Relaxed crystal structures

TiVC (R-3m), relaxed in r2SCAN:
{"group": "R-3m", "cell": {"a": 2.967, "c": 28.134}, "sites": [["Ti", "6c", 0, 0, 0.2891], ["V", "6c", 0, 0, 0.1257], ["C", "6c", 0, 0, 0.4214]]}

Ti2CH (R-3m), relaxed in r2SCAN:
{"group": "R-3m", "cell": {"a": 3.094, "c": 14.372}, "sites": [["Ti", "6c", 0, 0, 0.2437], ["C", "3b", 0, 0, 0.5], ["H", "3a", 0, 0, 0]]}

Sc6V21C26 (Fm-3m), relaxed in r2SCAN:
{"group": "Fm-3m", "cell": {"a": 12.7}, "sites": [["Sc", "24e", 0.172, 0, 0], ["V", "32f", 0.1681, 0.1681, 0.1681], ["V", "48i", 0.5, 0.1646, 0.1646], ["V", "4b", 0.5, 0.5, 0.5], ["C", "48h", 0, 0.1734, 0.1734], ["C", "24e", 0.3383, 0, 0], ["C", "32f", 0.3336, 0.3336, 0.3336]]}

Sc3V13C14 (R32), relaxed in r2SCAN:
{"group": "R32", "cell": {"a": 11.982, "c": 14.627}, "sites": [["Sc", "18f", 0.1701, 0.0891, 0.0871], ["V", "6c", 0, 0, 0.2517], ["V", "18f", 0.1543, 0.3281, 0.0791], ["V", "18f", 0.8415, 0.9064, 0.4135], ["V", "18f", 0.0066, 0.2547, 0.249], ["V", "18f", 0.9986, 0.7596, 0.2617], ["C", "3b", 0, 0, 0.5], ["C", "9e", 0.5031, 0, 0.5], ["C", "9e", 0.2483, 0, 0.5], ["C", "9d", 0.5002, 0, 0], ["C", "9d", 0.2548, 0, 0], ["C", "9d", 0.7389, 0, 0], ["C", "18f", 0.0884, 0.1761, 0.173], ["C", "18f", 0.1673, 0.0863, 0.3372]]}

Sc3V7C8 (I4/m), relaxed in r2SCAN:
{"group": "I4/m", "cell": {"a": 13.761, "c": 8.296}, "sites": [["Sc", "4e", 0, 0, 0.2777], ["Sc", "4d", 0, 0.5, 0.25], ["Sc", "8h", 0.2517, 0.2492, 0], ["Sc", "8h", 0.1535, 0.0569, 0], ["V", "8h", 0.6672, 0.5616, 0], ["V", "8h", 0.6617, 0.059, 0], ["V", "8h", 0.164, 0.5564, 0], ["V", "16i", 0.4155, 0.3067, 0.2427], ["V", "16i", 0.188, 0.4133, 0.2539], ["C", "8h", 0.0974, 0.2065, 0], ["C", "8h", 0.5943, 0.698, 0], ["C", "8h", 0.597, 0.1954, 0], ["C", "8h", 0.0956, 0.6899, 0], ["C", "16i", 0.1549, 0.0538, 0.2598], ["C", "16i", 0.6539, 0.0521, 0.2505]]}

Sc2V3C4 (I4/m), relaxed in r2SCAN:
{"group": "I4/m", "cell": {"a": 9.832, "c": 8.445}, "sites": [["Sc", "4e", 0, 0, 0.2756], ["Sc", "4c", 0, 0.5, 0], ["Sc", "8h", 0.2075, 0.903, 0], ["V", "8h", 0.7259, 0.392, 0], ["V", "16i", 0.7249, 0.8963, 0.2609], ["C", "16i", 0.2061, 0.8995, 0.2599], ["C", "8h", 0.3033, 0.107, 0], ["C", "8h", 0.5962, 0.214, 0]]}

Sc6V26C27 (Pm-3m), relaxed in r2SCAN:
{"group": "Pm-3m", "cell": {"a": 8.429}, "sites": [["Sc", "6e", 0.2681, 0, 0], ["V", "8g", 0.2528, 0.2528, 0.2528], ["V", "12h", 0.2687, 0.5, 0], ["V", "6f", 0.2434, 0.5, 0.5], ["C", "12i", 0, 0.2585, 0.2585], ["C", "3c", 0, 0.5, 0.5], ["C", "12j", 0.5, 0.2507, 0.2507]]}

Mg3V7C8 (I4/m), relaxed in r2SCAN:
{"group": "I4/m", "cell": {"a": 13.669, "c": 8.201}, "sites": [["Mg", "4e", 0, 0, 0.2983], ["Mg", "4d", 0, 0.5, 0.25], ["Mg", "8h", 0.2503, 0.2469, 0], ["Mg", "8h", 0.1594, 0.0586, 0], ["V", "8h", 0.6667, 0.5651, 0], ["V", "8h", 0.6672, 0.0611, 0], ["V", "8h", 0.167, 0.5585, 0], ["V", "16i", 0.4177, 0.3114, 0.2445], ["V", "16i", 0.1863, 0.4141, 0.2536], ["C", "8h", 0.0965, 0.2024, 0], ["C", "8h", 0.5953, 0.6958, 0], ["C", "8h", 0.5973, 0.1942, 0], ["C", "8h", 0.0956, 0.6867, 0], ["C", "16i", 0.1517, 0.0543, 0.2568], ["C", "16i", 0.6537, 0.0527, 0.2499]]}

Sc3V7C8 (I4/m), relaxed in PBEsol:
{"group": "I4/m", "cell": {"a": 13.645, "c": 8.241}, "sites": [["Sc", "4e", 0, 0, 0.2785], ["Sc", "4d", 0, 0.5, 0.25], ["Sc", "8h", 0.2519, 0.2495, 0], ["Sc", "8h", 0.1534, 0.0567, 0], ["V", "8h", 0.6666, 0.5611, 0], ["V", "8h", 0.6608, 0.0584, 0], ["V", "8h", 0.1638, 0.556, 0], ["V", "16i", 0.4148, 0.3064, 0.2438], ["V", "16i", 0.1886, 0.4129, 0.2533], ["C", "8h", 0.0973, 0.2061, 0], ["C", "8h", 0.5942, 0.6976, 0], ["C", "8h", 0.5968, 0.1952, 0], ["C", "8h", 0.0954, 0.6902, 0], ["C", "16i", 0.155, 0.0543, 0.2591], ["C", "16i", 0.654, 0.0524, 0.2504]]}

Sc3V7C8 (R-3m), relaxed in r2SCAN:
{"group": "R-3m", "cell": {"a": 3.04, "c": 72.055}, "sites": [["Sc", "3a", 0, 0, 0], ["Sc", "6c", 0, 0, 0.0696], ["V", "6c", 0, 0, 0.7015], ["V", "6c", 0, 0, 0.4377], ["V", "6c", 0, 0, 0.1361], ["V", "3b", 0, 0, 0.5], ["C", "6c", 0, 0, 0.3534], ["C", "6c", 0, 0, 0.3838], ["C", "6c", 0, 0, 0.758], ["C", "6c", 0, 0, 0.8164]]}
